Relaxed point defects in GeCN3H6I3 (P21/c)

Each is one defect in a periodic cell, named by the atoms that it adds and removes. Nearby atoms may have rearranged, and its site needn't be the most stable one. Unless it was free, the lattice is the bulk crystal's, which may come from another functional.

Ga in place of one Ge atom (C8GaGe7H48I24N24, charge -1), loosely relaxed in r2SCAN+rVV10:
112
Lattice="9.1122 -7.2404 -0.0111 9.1122 7.2404 -0.0111 0.0483 0 15.3359" pbc="T T T"
N 11.983 -2.071 0.316
N 2.903 -1.957 0.323
H 12.993 -2.148 0.366
H 3.914 -1.992 0.384
H 9.497 -1.616 0.382
H 9.505 5.591 0.381
H 6.648 2.345 0.549
H 6.676 -4.96 0.607
N 10.019 -1.113 1.088
N 9.996 6.043 1.142
I 15.535 -1.524 1.225
C 11.32 -1.371 1.234
C 2.201 -1.362 1.287
I 6.457 -1.233 1.406
H 9.489 -0.765 1.879
H 9.446 6.315 1.951
I 8.887 -4.558 2.234
N 11.969 -0.881 2.288
H 12.956 -1.071 2.416
N 2.811 -0.893 2.371
I 8.811 2.43 2.35
H 3.805 -1.049 2.498
I 13.599 2.721 2.826
I 4.587 2.467 2.914
H 11.452 -0.511 3.076
H 2.263 -0.625 3.183
Ge 6.803 -3.044 3.69
Ge 6.752 4.297 3.684
Ga 16.009 0.631 3.829
Ge 6.942 0.626 3.967
H 11.388 -4.222 4.509
H 11.382 3.061 4.554
I 9.136 -1.067 4.755
I 9.174 6.003 4.767
H 9.838 -4.671 5.173
H 9.852 2.596 5.247
N 10.841 -4.568 5.287
I 13.906 -1.343 5.289
I 4.915 -1.127 5.317
N 10.862 2.645 5.317
H 13.361 2.647 5.707
H 4.202 2.704 5.778
I 7.263 -4.791 6.278
I 7.24 2.306 6.283
C 11.438 -5.051 6.372
C 11.503 2.165 6.375
N 3.64 2.345 6.541
N 12.82 2.314 6.497
H 16.127 -1.342 7.028
H 7.056 -1.254 7.095
H 13.325 1.857 7.245
H 9.717 -5.672 7.25
N 10.731 -5.68 7.311
H 9.801 1.528 7.3
N 10.814 1.534 7.329
H 4.122 1.894 7.308
H 14.109 -2.06 7.901
H 5.014 -1.932 7.936
N 7.47 5.679 7.92
H 8.483 5.671 7.931
N 7.494 -1.472 7.985
H 8.507 -1.521 8.001
H 2.046 1.331 8.211
H 11.271 1.281 8.197
N 14.594 -2.387 8.731
N 5.486 -2.3 8.755
C 6.799 -2.15 8.897
C 6.792 5.042 8.872
I 11.038 -2.29 9.036
I 11.033 4.942 9.038
H 14.049 -2.755 9.5
H 4.929 -2.715 9.49
N 7.411 -2.663 9.963
I 4.25 1.187 10.033
I 13.395 1.171 10.039
N 7.421 4.578 9.953
H 8.406 -2.527 10.095
H 8.414 4.738 10.073
I 9.132 -6.192 10.573
I 9.159 1.072 10.559
H 6.871 -3.04 10.732
H 6.894 4.21 10.734
Ge 2.167 -0.667 11.335
Ge 11.288 -0.664 11.324
Ge 11.576 -4.268 11.625
Ge 11.604 2.967 11.639
H 6.891 0.546 12.253
H 15.985 0.529 12.274
I 4.608 -2.563 12.442
I 13.709 -2.566 12.412
I 9.486 -2.438 12.944
H 14.45 0.994 12.948
H 5.354 1.058 12.881
I 9.501 4.8 12.944
N 6.345 0.905 13.026
N 15.449 0.868 13.063
H 8.83 -6.346 13.484
H 8.833 0.89 13.489
I 2.709 1.331 13.938
I 11.836 1.326 13.936
C 6.956 1.414 14.096
C 16.072 1.379 14.125
N 8.27 1.271 14.239
N 8.278 -5.995 14.256
H 11.567 -2.316 14.785
H 11.619 5.033 14.772
H 8.759 -5.575 15.045
H 5.24 2.052 14.987
N 6.252 2.066 15.017
H 8.738 1.639 15.061
H 14.364 1.998 15.051
N 15.377 2.01 15.068

Ga in place of one Ge atom (C8GaGe7H48I24N24, charge +1), loosely relaxed in r2SCAN+rVV10:
112
Lattice="9.1122 -7.2404 -0.0111 9.1122 7.2404 -0.0111 0.0483 0 15.3359" pbc="T T T"
H 9.549 -1.688 0.223
H 9.531 5.597 0.227
N 2.899 -2.108 0.313
H 3.912 -2.079 0.335
N 12.047 -2.058 0.293
H 13.057 -2.01 0.333
H 6.644 -4.837 0.453
H 6.628 2.287 0.531
N 10.001 5.989 1.036
N 9.998 -1.34 1.064
C 2.2 -1.407 1.205
C 11.316 -1.431 1.213
I 6.443 -1.367 1.409
I 15.594 -1.022 1.577
H 9.42 -0.959 1.801
H 9.442 6.418 1.76
N 2.809 -0.871 2.261
N 11.898 -0.937 2.306
I 8.701 -4.95 2.445
H 3.805 -0.997 2.399
I 8.734 2.543 2.378
H 12.892 -1.058 2.455
I 4.594 2.679 2.905
H 2.27 -0.439 2.999
I 13.875 2.327 2.974
H 11.334 -0.586 3.069
Ge 6.763 -2.904 3.742
Ge 6.773 4.314 3.743
Ge 6.922 0.716 3.922
Ga 16.056 0.706 3.965
H 11.425 -4.118 4.616
H 11.442 3.13 4.592
I 9.045 -1.059 4.713
I 9.025 6.283 4.715
H 9.888 -4.632 5.248
I 14.121 -0.949 5.246
H 9.902 2.589 5.181
I 4.907 -1.214 5.251
N 10.882 -4.493 5.384
N 10.886 2.763 5.352
H 4.256 2.763 5.852
H 13.354 2.855 5.893
I 7.219 -4.963 6.197
I 7.227 2.381 6.192
C 11.496 -5.022 6.442
C 11.481 2.256 6.433
N 3.698 2.373 6.599
N 12.785 2.44 6.618
H 7.051 -1.373 7.117
H 16.195 -1.265 7.15
H 9.787 -5.692 7.322
H 9.759 1.57 7.274
N 10.771 1.576 7.331
N 10.799 -5.691 7.356
H 4.173 1.978 7.403
H 13.247 2.051 7.433
H 4.988 -1.984 8.013
H 14.113 -1.84 8.034
N 7.493 -1.654 7.983
H 8.504 -1.615 8.048
N 7.51 5.686 8.031
H 8.522 5.7 8.102
H 2.131 1.275 8.238
H 11.193 1.325 8.219
N 14.59 -2.373 8.748
N 5.473 -2.449 8.769
C 6.787 -2.28 8.923
C 6.795 5.005 8.926
I 11.031 -2.309 9.034
I 11.031 4.931 9.041
H 14.023 -2.731 9.509
H 4.915 -2.763 9.555
N 7.398 -2.778 9.994
I 4.266 1.143 10.047
I 13.361 1.15 10.022
N 7.39 4.457 9.98
H 8.394 -2.647 10.125
H 8.387 4.57 10.122
I 9.145 -6.197 10.548
I 9.137 1.03 10.551
H 6.836 4.097 10.748
H 6.853 -3.124 10.775
Ge 2.166 -0.657 11.331
Ge 11.275 -0.656 11.318
Ge 11.58 -4.283 11.663
Ge 11.562 2.958 11.664
H 6.88 0.494 12.232
H 15.987 0.494 12.202
I 4.583 -2.575 12.43
I 13.71 -2.575 12.424
H 14.454 1.036 12.817
I 9.485 -2.475 12.945
H 5.339 0.974 12.877
I 9.468 4.769 12.941
N 6.336 0.848 13.009
N 15.445 0.881 12.965
H 8.816 -6.369 13.425
H 8.817 0.859 13.453
I 2.706 1.318 13.959
I 11.821 1.32 13.95
C 16.06 1.419 14.014
C 6.945 1.369 14.069
N 8.258 -6.001 14.187
N 8.259 1.203 14.226
H 11.674 -2.321 14.744
H 11.619 4.859 14.765
H 8.749 -5.538 14.94
H 5.228 2.044 14.931
H 14.352 2.126 14.861
N 15.364 2.113 14.914
H 8.747 1.696 14.963
N 6.24 2.024 14.991

Ga in place of one Ge atom (C8GaGe7H48I24N24, atomic moments summing to 0.7 μB), loosely relaxed in r2SCAN+rVV10:
112
Lattice="9.1122 -7.2404 -0.0111 9.1122 7.2404 -0.0111 0.0483 0 15.3359" pbc="T T T"
H 3.922 -2.053 0.349
H 13.038 -2.052 0.339
N 2.91 -2.043 0.304
N 12.026 -2.042 0.294
H 9.531 -1.648 0.294
H 9.528 5.603 0.291
H 6.649 -4.945 0.556
H 6.643 2.307 0.56
N 10.015 -1.235 1.083
N 10.012 6.014 1.081
C 2.211 -1.401 1.239
C 11.329 -1.393 1.226
I 6.454 -1.357 1.391
I 15.562 -1.309 1.378
H 9.454 6.364 1.85
H 9.458 -0.894 1.857
N 2.827 -0.91 2.313
N 11.943 -0.918 2.308
I 8.758 -4.842 2.385
H 3.819 -1.063 2.448
H 12.939 -1.056 2.435
I 8.775 2.459 2.37
I 13.705 2.516 2.905
I 4.567 2.585 2.901
H 2.286 -0.565 3.097
H 11.402 -0.566 3.088
Ge 6.705 4.298 3.641
Ge 6.694 -3.006 3.664
Ge 6.984 0.646 3.986
Ga 16.179 0.65 4.097
H 11.399 -4.211 4.542
H 11.403 3.03 4.548
I 9.121 -1.065 4.745
I 9.152 6.157 4.768
H 9.863 -4.692 5.202
H 9.864 2.551 5.205
N 10.859 -4.56 5.324
I 4.905 -1.187 5.279
I 14.044 -1.125 5.26
N 10.862 2.674 5.327
H 4.232 2.703 5.782
H 13.347 2.682 5.77
I 7.242 -4.928 6.322
I 7.232 2.289 6.271
C 11.473 -5.04 6.404
C 11.474 2.193 6.407
N 12.788 2.351 6.548
N 3.675 2.364 6.557
H 7.06 -1.315 7.082
H 16.171 -1.325 7.07
H 9.763 -5.678 7.304
N 10.776 -5.673 7.346
H 9.758 1.562 7.306
N 10.77 1.561 7.346
H 13.268 1.936 7.338
H 4.157 1.958 7.35
H 14.119 -1.963 7.944
H 5.009 -1.953 7.96
N 7.501 -1.549 7.965
H 8.513 -1.546 8.007
N 7.5 5.677 7.962
H 8.512 5.688 8.007
H 2.107 1.327 8.236
H 11.214 1.316 8.224
N 14.599 -2.37 8.738
N 5.49 -2.353 8.757
C 6.803 -2.186 8.904
C 6.798 5.045 8.901
I 11.037 -2.289 9.028
I 11.036 4.95 9.027
H 4.932 -2.697 9.529
H 14.039 -2.709 9.511
N 7.416 -2.665 9.984
I 4.261 1.181 10.03
I 13.371 1.173 10.027
N 7.41 4.566 9.982
H 8.411 -2.526 10.112
H 8.405 4.708 10.112
I 9.141 -6.177 10.549
I 9.143 1.068 10.557
H 6.875 -3.017 10.764
H 6.869 4.213 10.761
Ge 2.172 -0.636 11.327
Ge 11.288 -0.636 11.326
Ge 11.576 -4.259 11.651
Ge 11.576 2.979 11.652
H 6.874 0.573 12.228
H 15.98 0.555 12.217
I 4.594 -2.551 12.421
I 13.707 -2.554 12.408
I 9.49 -2.445 12.942
H 14.446 1.041 12.877
H 5.338 1.063 12.88
I 9.49 4.798 12.936
N 6.332 0.921 13.01
N 15.442 0.903 13.001
H 8.817 -6.34 13.443
H 8.818 0.908 13.458
I 2.708 1.339 13.939
I 11.819 1.339 13.927
C 6.947 1.414 14.083
C 16.06 1.407 14.067
N 8.263 -5.992 14.216
N 8.261 1.252 14.23
H 11.628 4.954 14.75
H 11.632 -2.286 14.751
H 8.748 -5.574 15
H 8.744 1.668 15.017
H 14.351 2.046 14.97
N 15.364 2.048 15.004
H 5.236 2.06 14.977
N 6.248 2.052 15.02

Ag in place of one Ge atom (AgC8Ge7H48I24N24, charge -1), loosely relaxed in r2SCAN+rVV10:
112
Lattice="9.1122 -7.2404 -0.0111 9.1122 7.2404 -0.0111 0.0483 0 15.3359" pbc="T T T"
N 2.899 -2.025 0.337
N 12.026 -2.033 0.323
H 3.91 -2.06 0.395
H 13.039 -2.056 0.382
H 9.521 -1.712 0.371
H 9.508 5.593 0.367
H 6.661 -4.959 0.592
H 6.647 2.323 0.581
N 10.013 -1.213 1.101
N 10.005 6.04 1.127
C 2.205 -1.391 1.283
C 11.326 -1.384 1.254
I 6.451 -1.31 1.422
I 15.548 -1.273 1.388
H 9.459 -0.887 1.886
H 9.457 6.365 1.916
I 8.828 -4.731 2.292
N 11.94 -0.873 2.316
H 12.939 -0.991 2.439
N 2.825 -0.926 2.363
I 8.791 2.438 2.35
H 3.82 -1.075 2.486
I 4.596 2.534 2.915
I 13.732 2.478 2.895
H 11.397 -0.528 3.099
H 2.282 -0.617 3.162
Ge 6.826 -3.147 3.756
Ge 6.774 4.409 3.765
Ge 6.909 0.627 3.916
Ag 16.081 0.633 3.925
H 11.378 -4.244 4.494
H 11.427 3.049 4.526
I 9.119 -1.075 4.742
I 9.142 6.049 4.745
H 9.84 -4.724 5.162
H 9.88 2.602 5.188
N 10.838 -4.587 5.28
I 4.913 -1.172 5.303
I 13.959 -1.21 5.284
N 10.885 2.672 5.293
H 13.371 2.633 5.727
H 4.206 2.712 5.744
I 7.253 -4.825 6.286
I 7.24 2.31 6.258
C 11.454 -5.046 6.365
C 11.49 2.185 6.372
N 12.807 2.331 6.514
N 3.653 2.384 6.528
H 16.14 -1.268 7.045
H 7.052 -1.292 7.079
H 9.738 -5.675 7.26
N 10.752 -5.668 7.313
H 9.765 1.577 7.267
N 10.778 1.572 7.317
H 4.143 1.947 7.298
H 13.29 1.873 7.276
H 5.008 -1.959 7.922
H 14.11 -1.998 7.885
N 7.479 5.712 7.928
H 8.491 5.7 7.945
N 7.49 -1.507 7.97
H 8.502 -1.548 7.989
H 11.217 1.314 8.193
H 2.079 1.35 8.21
N 14.588 -2.357 8.705
N 5.479 -2.329 8.741
C 6.789 -2.164 8.893
C 6.787 5.053 8.856
I 11.034 -2.293 9.038
I 11.035 4.942 9.041
H 4.922 -2.732 9.483
H 14.036 -2.735 9.463
N 7.411 4.557 9.925
N 7.407 -2.684 9.954
I 4.261 1.184 10.034
I 13.368 1.18 10.032
H 8.401 -2.547 10.086
H 8.403 4.712 10.059
I 9.143 -6.181 10.561
I 9.146 1.062 10.564
H 6.865 -3.05 10.726
H 6.875 4.182 10.697
Ge 2.165 -0.659 11.337
Ge 11.278 -0.658 11.332
Ge 11.588 -4.279 11.639
Ge 11.583 2.963 11.645
H 15.982 0.563 12.243
H 6.879 0.552 12.268
I 4.595 -2.561 12.43
I 13.714 -2.564 12.399
I 9.489 -2.442 12.943
H 14.447 1.037 12.912
H 5.343 1.059 12.906
I 9.486 4.802 12.94
N 6.336 0.911 13.042
N 15.445 0.905 13.031
H 8.823 -6.347 13.477
H 8.821 0.877 13.506
I 2.711 1.334 13.935
I 11.822 1.329 13.931
C 6.949 1.413 14.115
C 16.065 1.408 14.098
N 8.268 -5.984 14.242
N 8.263 1.262 14.257
H 11.635 -2.291 14.784
H 11.617 4.986 14.779
H 8.747 -5.582 15.041
H 14.359 2.031 15.016
N 15.372 2.048 15.036
H 5.24 2.055 15.01
N 6.253 2.072 15.038
H 8.736 1.634 15.074

Cu in place of one Ge atom (C8CuGe7H48I24N24, charge +1), relaxed in r2SCAN+rVV10:
112
Lattice="9.1122 -7.2404 -0.0111 9.1122 7.2404 -0.0111 0.0483 0 15.3359" pbc="T T T"
N 12.085 -2.131 0.319
H 13.099 -2.098 0.333
N 2.949 -1.965 0.289
H 9.581 -1.793 0.341
H 9.559 5.605 0.303
H 3.958 -2.008 0.352
H 6.569 2.331 0.498
H 15.563 2.028 0.657
I 15.678 -1.576 1.125
N 10.06 -1.377 1.129
N 10.047 6.084 1.05
C 11.385 -1.458 1.231
C 2.252 -1.299 1.205
I 6.513 -1.299 1.513
H 9.491 6.457 1.809
H 9.507 -0.943 1.856
N 2.87 -0.741 2.246
N 12.009 -0.871 2.252
H 13.016 -0.927 2.346
H 3.86 -0.908 2.386
I 8.836 2.309 2.395
I 8.404 -5.093 2.653
I 13.453 2.799 2.884
H 11.478 -0.433 2.993
I 4.72 2.559 2.994
H 2.326 -0.454 3.051
Ge 6.893 4.368 3.516
Ge 6.527 -3.047 3.767
Ge 7.027 0.641 4.016
H 11.459 -4.077 4.532
Cu 16.656 0.625 4.632
H 11.353 3.095 4.646
I 9.316 6.004 4.745
I 9.077 -1.089 4.789
I 14.471 -0.843 4.973
H 9.91 -4.615 5.109
N 10.9 -4.477 5.273
I 4.896 -1.062 5.292
H 9.824 2.583 5.309
N 10.828 2.675 5.403
H 4.267 2.721 5.781
H 13.321 2.652 5.796
I 7.254 2.289 6.261
C 11.485 -4.962 6.367
I 7.212 -4.738 6.373
C 11.458 2.142 6.444
N 12.777 2.284 6.565
N 3.681 2.456 6.565
H 16.294 -1.275 7.034
H 9.749 -5.57 7.236
H 7.033 -1.154 7.223
N 10.761 -5.607 7.28
H 13.27 1.865 7.344
H 9.758 1.493 7.351
N 10.771 1.47 7.367
H 4.134 2.026 7.363
H 14.168 -1.838 7.77
N 7.554 5.699 7.95
H 4.976 -1.885 8.013
N 7.459 -1.431 8.1
H 8.472 -1.443 8.145
H 8.562 5.661 8.054
H 11.226 1.196 8.23
H 2.074 1.37 8.173
N 14.58 -2.304 8.568
N 5.449 -2.334 8.787
C 6.775 5.052 8.815
I 11.007 -2.305 9.039
C 6.755 -2.155 8.97
I 11.001 4.883 9.044
H 13.956 -2.659 9.28
H 4.883 -2.755 9.512
N 7.303 4.506 9.907
N 7.357 -2.707 10.021
I 4.217 1.166 10.016
I 13.342 1.153 10.05
H 8.29 4.615 10.11
H 8.347 -2.564 10.181
I 9.151 -6.187 10.51
I 9.153 1.077 10.571
H 6.7 4.159 10.643
H 6.809 -3.129 10.759
Ge 2.148 -0.674 11.31
Ge 11.283 -0.669 11.332
Ge 11.53 -4.284 11.592
Ge 11.505 2.951 11.63
H 6.88 0.451 12.244
H 16.054 0.699 12.179
I 13.642 -2.551 12.348
I 4.514 -2.572 12.43
H 5.328 0.953 12.843
H 14.474 1.094 12.789
I 9.508 -2.466 12.938
I 9.475 4.784 12.911
N 6.318 0.81 13.005
N 15.467 0.984 12.954
H 8.801 0.872 13.478
H 8.808 -6.34 13.57
I 2.676 1.307 13.878
I 11.77 1.274 13.889
C 6.909 1.347 14.072
C 16.007 1.37 14.107
N 8.224 1.218 14.234
N 8.202 -6.026 14.318
H 11.671 4.988 14.747
H 11.676 -2.449 14.808
H 14.235 1.916 14.942
H 5.174 1.995 14.923
H 8.684 1.641 15.031
N 6.185 1.985 14.987
N 15.242 1.908 15.056
H 8.632 -5.696 15.172

Cu in place of one Ge atom (C8CuGe7H48I24N24, charge -2, atomic moments summing to 0.6 μB), relaxed in r2SCAN+rVV10:
112
Lattice="9.1122 -7.2404 -0.0111 9.1122 7.2404 -0.0111 0.0483 0 15.3359" pbc="T T T"
N 12.098 -2.122 0.291
H 13.107 -2.015 0.275
H 3.991 -1.859 0.31
N 2.979 -1.838 0.271
H 9.582 -2.02 0.434
H 9.579 5.651 0.359
H 6.55 2.208 0.494
H 6.548 -4.999 0.601
I 15.618 -1.456 1.133
N 10.057 -1.605 1.226
N 10.065 6.03 1.164
C 11.387 -1.57 1.269
C 2.278 -1.309 1.268
I 6.522 -1.375 1.446
H 9.504 -1.272 2.007
H 9.518 6.308 1.971
N 12.001 -0.975 2.292
I 8.767 2.339 2.296
H 13.011 -0.986 2.363
N 2.901 -0.846 2.352
I 8.439 -5.122 2.547
H 3.897 -1.009 2.461
I 13.47 2.727 2.842
I 4.628 2.649 2.954
H 11.465 -0.662 3.093
H 2.36 -0.658 3.191
Ge 6.828 4.468 3.559
Ge 6.603 -3.173 3.785
Ge 7.002 0.631 3.968
H 11.415 -4.363 4.457
H 11.278 3.077 4.469
Cu 16.629 0.602 4.637
I 9.144 -1.07 4.781
I 9.347 6.036 4.819
I 14.35 -0.844 5.027
H 9.874 -4.865 5.094
N 10.859 -4.677 5.243
H 9.769 2.588 5.197
N 10.778 2.665 5.247
I 4.887 -1.133 5.37
H 13.27 2.692 5.571
H 4.231 2.578 5.725
I 7.251 2.318 6.248
C 11.439 2.217 6.307
C 11.458 -5.076 6.364
I 7.238 -4.788 6.434
N 12.756 2.401 6.396
N 3.656 2.356 6.531
H 16.287 -1.304 7.029
H 13.279 1.964 7.146
H 7.048 -1.262 7.156
N 10.746 -5.651 7.33
H 9.733 -5.595 7.297
H 9.771 1.587 7.286
N 10.785 1.588 7.283
H 4.118 1.991 7.358
H 14.172 -1.939 7.749
N 7.541 5.67 7.948
H 5.005 -1.917 8.034
N 7.488 -1.455 8.049
H 8.502 -1.49 8.078
H 11.266 1.358 8.144
H 8.548 5.681 8.073
H 2.071 1.416 8.24
N 14.599 -2.441 8.519
N 5.487 -2.285 8.846
C 6.78 4.986 8.8
I 11.036 -2.316 9.046
C 6.795 -2.094 8.992
I 10.978 4.877 9.14
H 13.975 -2.797 9.234
H 4.93 -2.641 9.614
I 13.684 1.017 9.591
N 7.312 4.469 9.905
I 4.229 1.207 9.995
N 7.417 -2.54 10.082
H 8.298 4.585 10.105
H 8.409 -2.37 10.213
I 9.135 1.107 10.443
I 9.134 -6.176 10.539
H 6.71 4.11 10.637
H 6.886 -2.918 10.856
Ge 11.66 0.044 11.222
Ge 2.073 -0.671 11.383
Ge 11.493 -3.987 11.584
H 6.814 0.525 12.144
H 16.001 0.752 12.166
Ge 11.48 2.636 12.168
I 13.719 -2.444 12.37
I 4.588 -2.825 12.464
H 14.493 1.381 12.721
H 5.276 1.02 12.774
N 6.259 0.828 12.935
N 15.424 1.054 12.944
I 9.516 -2.368 13.02
I 9.305 5 13.022
H 8.788 -6.276 13.493
H 8.71 0.602 13.501
I 2.661 1.43 13.934
C 6.867 1.307 14.021
C 16.012 1.472 14.07
N 8.176 1.13 14.18
N 8.202 -5.96 14.256
I 11.663 1.585 14.671
H 11.681 5.151 14.728
H 11.681 -2.432 14.781
H 5.157 2.027 14.861
N 6.168 1.96 14.946
H 8.645 1.458 15.017
H 14.275 2.044 14.966
N 15.289 2.062 15.018
H 8.651 -5.673 15.117

Cu in place of one Ge atom (C8CuGe7H48I24N24, charge -3), loosely relaxed in r2SCAN+rVV10:
112
Lattice="9.1122 -7.2404 -0.0111 9.1122 7.2404 -0.0111 0.0483 0 15.3359" pbc="T T T"
N 3.103 -1.685 0.103
H 4.113 -1.737 0.16
H 9.742 -1.971 0.302
H 9.705 5.535 0.257
N 12.272 -1.808 0.371
H 6.501 -5.056 0.489
H 13.27 -1.644 0.489
H 6.617 2.206 0.605
I 15.785 -1.546 1.079
C 2.384 -1.27 1.14
N 10.167 5.953 1.061
N 10.123 -1.611 1.173
C 11.419 -1.321 1.271
I 6.576 -1.419 1.496
H 9.465 -1.265 1.862
H 9.614 6.183 1.878
N 2.986 -0.777 2.225
H 3.991 -0.881 2.321
N 11.854 -0.535 2.253
I 8.905 2.294 2.349
I 8.333 -5.168 2.49
H 12.84 -0.454 2.468
H 11.195 -0.119 2.901
I 4.657 2.694 2.937
I 13.377 2.785 2.865
H 2.448 -0.684 3.082
Ge 6.923 4.457 3.549
Ge 6.558 -3.193 3.8
Ge 7.028 0.612 4.023
H 11.332 -4.306 4.293
Cu 16.664 0.573 4.582
H 11.306 2.924 4.694
I 9.11 -1.117 4.833
I 9.412 6.011 4.754
H 9.862 -4.987 4.927
I 14.383 -0.842 4.9
N 10.809 -4.661 5.084
I 4.884 -1.089 5.335
H 9.791 2.439 5.41
N 10.804 2.463 5.443
H 4.15 2.909 5.581
H 13.306 2.484 5.801
C 11.438 -4.934 6.227
I 7.249 2.311 6.287
I 7.265 -4.869 6.435
N 3.594 2.686 6.402
C 11.452 2.021 6.518
N 12.775 2.134 6.588
H 9.775 -5.622 7.171
N 10.788 -5.556 7.206
H 16.168 -0.878 7.166
H 4.092 2.381 7.233
H 6.887 -1.105 7.307
H 13.266 1.862 7.437
N 10.78 1.418 7.5
H 9.778 1.558 7.562
H 8.534 5.826 7.926
N 7.521 5.899 7.95
H 4.797 -1.936 8.134
H 2.132 1.542 8.111
H 14.124 -1.451 8.198
N 7.298 -1.441 8.17
H 8.265 -1.215 8.375
H 11.261 1.242 8.38
N 5.353 -2.564 8.701
N 14.612 -2.201 8.676
C 6.839 5.092 8.764
C 6.639 -2.319 8.926
I 10.987 4.836 8.992
H 4.854 -3.239 9.275
I 10.91 -2.38 9.295
H 14.105 -2.624 9.448
I 4.562 1.071 9.484
N 7.488 4.327 9.63
H 8.509 4.304 9.626
N 7.271 -2.976 9.895
H 8.269 -2.862 10.027
I 13.431 1.204 9.973
H 6.993 3.709 10.26
I 9.263 -6.026 10.472
H 6.73 -3.4 10.641
I 8.976 1.122 10.615
Ge 2.66 0.658 11.436
Ge 11.392 3.154 11.574
Ge 11.001 -1.609 11.987
Ge 11.822 -4.074 12.146
H 15.875 0.524 12.12
I 4.589 -2.552 12.34
H 6.754 0.507 12.259
I 14.312 -3.057 12.414
H 14.35 1.062 12.741
N 15.332 0.86 12.904
I 9.478 4.895 12.973
H 5.231 0.743 13.061
N 6.243 0.709 13.114
I 8.641 -2.325 13.165
H 8.719 1.114 13.283
H 8.653 -6.696 13.503
C 15.944 1.325 13.992
I 11.761 1.5 14.047
C 6.877 1.313 14.122
N 8.203 1.364 14.125
N 8.128 -6.157 14.182
H 2.698 -2.024 14.595
I 11.558 -5.163 14.703
H 14.253 2.13 14.78
H 8.697 1.861 14.856
N 15.259 2.019 14.897
H 8.627 -5.749 14.962
H 5.17 1.813 15.142
N 6.184 1.809 15.144
H 12.057 -2.648 15.197

Si in place of one N atom (C8Ge8H48I24N23Si, charge -1), relaxed in r2SCAN+rVV10:
112
Lattice="9.1122 -7.2404 -0.0111 9.1122 7.2404 -0.0111 0.0483 0 15.3359" pbc="T T T"
H 10.615 -3.48 0.183
H 9.614 5.616 0.275
H 12.866 -2.981 0.363
N 2.982 -2.069 0.362
H 3.993 -2.083 0.444
H 6.638 2.529 0.53
H 6.544 -4.897 0.572
H 9.281 -1.594 0.635
N 9.914 -0.919 1.035
N 10.067 5.983 1.104
Si 11.64 -3.128 1.23
C 2.255 -1.477 1.309
C 11.155 -1.297 1.344
H 9.503 -0.061 1.394
I 6.476 -1.287 1.479
I 15.577 -1.296 1.484
N 11.944 -0.374 1.891
H 9.477 6.25 1.883
H 11.635 0.572 2.079
H 12.888 -0.613 2.164
I 8.655 -4.907 2.443
N 2.831 -1.09 2.444
I 8.93 2.514 2.353
H 3.817 -1.259 2.606
I 4.854 2.283 3.017
I 13.693 2.541 2.961
H 2.266 -0.749 3.212
Ge 6.82 4.351 3.805
Ge 7.031 -2.839 3.891
Ge 15.903 0.727 3.896
Ge 6.996 0.716 3.96
H 11.473 -4.199 4.463
H 11.437 2.916 4.561
I 9.292 -1.393 4.791
I 9.072 6.159 4.777
H 9.966 -4.825 5.04
N 10.964 -4.719 5.171
H 9.903 2.426 5.219
I 13.91 -1.356 5.258
I 5.005 -1.082 5.34
N 10.895 2.581 5.349
H 13.377 2.625 5.789
H 4.29 2.766 5.823
C 11.53 -5.102 6.311
I 7.247 -4.92 6.295
I 7.341 2.3 6.332
C 11.515 2.095 6.421
N 12.825 2.28 6.566
N 3.702 2.4 6.56
H 9.802 -5.812 7.119
H 16.159 -1.37 7.067
H 7.102 -1.253 7.14
N 10.81 -5.765 7.219
H 9.811 1.446 7.318
N 10.824 1.438 7.353
H 13.312 1.878 7.358
H 4.153 2.02 7.384
H 14.111 -1.989 7.943
H 5.018 -1.899 7.949
N 7.523 -1.552 8.013
H 8.535 -1.617 8.046
H 8.5 5.625 7.994
N 7.487 5.66 7.967
H 2.096 1.278 8.14
H 11.267 1.215 8.237
N 5.478 -2.338 8.737
N 14.581 -2.351 8.765
C 6.794 -2.236 8.894
C 6.781 5.058 8.923
I 11.028 -2.336 9.016
I 11.016 4.865 9.011
H 4.904 -2.763 9.454
H 14.014 -2.63 9.557
N 7.384 -2.83 9.932
I 4.241 1.147 9.999
I 13.446 1.21 10.02
N 7.386 4.619 10.025
H 8.368 -2.673 10.114
H 8.38 4.758 10.157
I 9.131 -6.25 10.528
I 9.136 1.078 10.552
H 6.816 -3.17 10.699
H 6.838 4.27 10.801
Ge 2.18 -0.695 11.344
Ge 11.215 -0.718 11.359
Ge 11.54 -4.295 11.597
Ge 11.617 2.914 11.596
H 6.871 0.734 12.226
H 16.042 0.588 12.251
I 4.606 -2.57 12.425
I 13.633 -2.576 12.396
I 9.467 -2.407 12.842
H 14.469 0.911 12.92
H 5.328 1.222 12.872
N 15.475 0.871 13.042
N 6.327 1.109 12.994
I 9.507 4.789 12.971
H 8.841 -6.132 13.468
H 8.778 0.89 13.54
I 2.71 1.197 13.835
I 11.818 1.257 13.879
C 16.046 1.463 14.09
C 6.937 1.585 14.077
N 8.26 -5.783 14.22
N 8.234 1.34 14.265
H 11.734 4.984 14.778
H 5.273 2.487 14.857
H 8.713 -5.304 14.988
H 8.734 1.812 15.009
H 14.283 1.955 14.977
N 15.292 2.048 15.019
N 6.259 2.29 14.979
